Relaxed structures: Fm-3m Al(100) on P4/nmm NaMgAs(101)

9 cells of Al(100) on 2 of NaMgAs(101), with [01-1] along [10-1]; the film is strained by +3.5% and −1.4% in the plane and −0.9% along its normal. The learned potential PET-MAD placed the film on the substrate, for up to three pairs of terminations. DFT then relaxed up to 6 Å on each side of the interface, with the rest of the substrate held and the rest of the film rigid, and the same atoms of each slab alone.

The interface (54 Al, 20 As, 20 Mg and 20 Na atoms), relaxed in r2SCAN+rVV10:
114
Lattice="0 8.321 0 -8.7307 0 0 0 0 43.2" pbc="T T F"
Na -4.365 4.242 6.882
Na 0 4.242 6.882
Mg -8.729 7.5 7.114
Mg -4.363 7.5 7.114
As -6.544 6.188 7.667
As -2.179 6.188 7.667
As -8.729 1.614 8.099
As -4.363 1.614 8.099
Mg -6.547 0.341 8.848
Mg -2.182 0.341 8.848
Na -6.548 3.693 9.421
Na -2.182 3.693 9.421
Na -8.727 6.463 10.29
Na -4.362 6.463 10.29
Mg -8.73 1.432 10.739
Mg -4.364 1.432 10.739
As -6.546 0.135 11.552
As -2.181 0.135 11.552
As -4.365 3.909 11.769
As 0 3.909 11.769
Mg -6.548 2.596 12.579
Mg -2.183 2.596 12.579
Na -6.548 5.944 13.079
Na -2.183 5.944 13.079
Na -4.365 0.393 13.936
Na 0 0.393 13.936
Mg -4.365 3.741 14.437
Mg 0 3.741 14.437
As -6.548 2.427 15.246
As -2.183 2.427 15.246
As -4.365 6.199 15.486
As 0 6.199 15.486
Mg -6.548 4.886 16.295
Mg -2.183 4.886 16.295
Na -6.548 8.234 16.796
Na -2.183 8.234 16.796
Na -4.365 2.683 17.653
Na 0 2.683 17.653
Mg -4.365 6.031 18.153
Mg 0 6.031 18.153
As -6.548 4.701 18.97
As -2.183 4.704 18.961
As -8.727 0.19 19.196
As -4.369 0.191 19.196
Mg -6.548 7.187 19.996
Mg -2.183 7.197 19.97
Na -6.553 2.106 20.45
Na -2.182 2.131 20.534
Na -4.357 4.941 21.305
Na -0.01 4.94 21.302
Mg -4.362 8.216 21.924
Mg -0.003 8.214 21.924
As -2.183 6.912 22.561
As -6.548 6.962 22.607
As -4.315 2.358 23.095
As -0.05 2.358 23.09
Na -6.551 4.306 23.749
Na -2.182 4.351 23.744
Mg -2.182 0.833 23.909
Mg -6.548 0.991 23.884
Al -3.887 2.475 25.732
Al -0.473 2.475 25.727
Al -3.675 5.219 26.439
Al -0.686 5.219 26.438
Al -3.633 8.055 26.408
Al -0.729 8.056 26.407
Al -6.547 2.484 26.532
Al -6.546 8.025 26.479
Al -6.546 5.264 26.567
Al -2.181 1.139 28.33
Al -2.181 3.841 28.332
Al -8.027 1.11 28.397
Al -5.066 1.11 28.397
Al -8.031 3.862 28.432
Al -5.062 3.862 28.431
Al -2.18 6.644 28.371
Al -8.021 6.659 28.427
Al -5.072 6.659 28.427
Al -6.546 2.483 30.35
Al -3.62 2.487 30.323
Al -0.742 2.487 30.323
Al -6.546 5.249 30.328
Al -3.612 5.247 30.332
Al -0.749 5.247 30.333
Al -6.546 8.06 30.325
Al -3.612 8.053 30.326
Al -0.75 8.053 30.326
Al -8.001 1.102 32.348
Al -5.091 1.102 32.348
Al -2.181 1.102 32.348
Al -8.001 3.876 32.348
Al -5.091 3.876 32.348
Al -2.181 3.876 32.348
Al -8.001 6.649 32.348
Al -5.091 6.649 32.348
Al -2.181 6.649 32.348
Al -6.546 2.486 34.343
Al -3.636 2.486 34.343
Al -0.726 2.486 34.343
Al -6.546 5.26 34.343
Al -3.636 5.26 34.343
Al -0.726 5.26 34.343
Al -6.546 8.033 34.343
Al -3.636 8.033 34.343
Al -0.726 8.033 34.343
Al -8.002 1.099 36.357
Al -5.092 1.099 36.357
Al -2.182 1.099 36.357
Al -8.002 3.873 36.357
Al -5.092 3.873 36.357
Al -2.182 3.873 36.357
Al -8.002 6.646 36.357
Al -5.092 6.646 36.357
Al -2.182 6.646 36.357

The slab of P4/nmm NaMgAs(101) alone (20 As, 20 Mg and 20 Na atoms), relaxed in r2SCAN+rVV10:
60
Lattice="0 8.321 0 -8.7307 0 0 0 0 30.24" pbc="T T F"
Na -4.365 4.242 6.633
Na 0 4.242 6.633
Mg -8.729 7.5 6.865
Mg -4.363 7.5 6.865
As -6.544 6.188 7.418
As -2.179 6.188 7.418
As -8.729 1.614 7.85
As -4.363 1.614 7.85
Mg -6.547 0.341 8.598
Mg -2.182 0.341 8.598
Na -6.548 3.693 9.172
Na -2.182 3.693 9.172
Na -8.727 6.463 10.041
Na -4.362 6.463 10.041
Mg -8.73 1.432 10.49
Mg -4.364 1.432 10.49
As -6.546 0.135 11.303
As -2.181 0.135 11.303
As -4.365 3.909 11.52
As 0 3.909 11.52
Mg -6.548 2.596 12.33
Mg -2.183 2.596 12.33
Na -6.548 5.944 12.83
Na -2.183 5.944 12.83
Na -4.365 0.393 13.687
Na 0 0.393 13.687
Mg -4.365 3.741 14.188
Mg 0 3.741 14.188
As -6.548 2.427 14.997
As -2.183 2.427 14.997
As -4.365 6.199 15.237
As 0 6.199 15.237
Mg -6.548 4.886 16.046
Mg -2.183 4.886 16.046
Na -6.548 8.234 16.547
Na -2.183 8.234 16.547
Na -4.365 2.683 17.404
Na 0 2.683 17.404
Mg -4.365 6.031 17.904
Mg 0 6.031 17.904
As -6.548 4.721 18.715
As -2.183 4.721 18.714
As -4.368 0.171 18.935
As -0.002 0.171 18.933
Mg -6.549 7.195 19.748
Mg -2.184 7.192 19.749
Na -6.545 2.159 20.173
Na -2.192 2.158 20.169
Na -8.728 4.939 21.062
Na -4.369 4.949 21.073
Mg -4.367 8.291 21.645
Mg -0.002 8.292 21.642
As -6.549 7.016 22.39
As -2.183 7.017 22.391
As -4.369 2.446 22.818
As -0.002 2.445 22.819
Mg -6.55 1.139 23.369
Mg -2.186 1.141 23.367
Na -6.559 4.396 23.607
Na -2.187 4.399 23.607

The strained slab of Fm-3m Al(100) alone (54 Al atoms), relaxed in r2SCAN+rVV10:
54
Lattice="0 8.321 0 -8.7307 0 0 0 0 23.04" pbc="T T F"
Al -6.545 2.499 6.574
Al -3.634 2.499 6.574
Al -0.724 2.499 6.575
Al -6.545 5.273 6.574
Al -3.634 5.273 6.574
Al -0.724 5.273 6.574
Al -6.545 8.047 6.574
Al -3.634 8.047 6.575
Al -0.724 8.047 6.574
Al -8 1.113 8.569
Al -5.09 1.113 8.569
Al -2.179 1.113 8.569
Al -8 3.887 8.569
Al -5.09 3.887 8.569
Al -2.179 3.887 8.569
Al -8 6.66 8.569
Al -5.09 6.66 8.569
Al -2.179 6.66 8.569
Al -6.545 2.5 10.491
Al -3.635 2.5 10.492
Al -0.724 2.5 10.492
Al -6.545 5.274 10.492
Al -3.634 5.274 10.492
Al -0.724 5.274 10.491
Al -6.545 8.047 10.492
Al -3.635 8.047 10.492
Al -0.724 8.047 10.492
Al -8 1.114 12.521
Al -5.09 1.114 12.521
Al -2.179 1.114 12.521
Al -8 3.888 12.521
Al -5.09 3.888 12.521
Al -2.179 3.888 12.521
Al -8 6.661 12.521
Al -5.09 6.661 12.521
Al -2.179 6.661 12.521
Al -6.545 2.498 14.516
Al -3.635 2.498 14.516
Al -0.725 2.498 14.516
Al -6.545 5.271 14.516
Al -3.635 5.271 14.516
Al -0.725 5.271 14.516
Al -6.545 8.045 14.516
Al -3.635 8.045 14.516
Al -0.725 8.045 14.516
Al -8.001 1.111 16.53
Al -5.091 1.111 16.53
Al -2.18 1.111 16.53
Al -8.001 3.884 16.53
Al -5.091 3.884 16.53
Al -2.18 3.884 16.53
Al -8.001 6.658 16.53
Al -5.091 6.658 16.53
Al -2.18 6.658 16.53
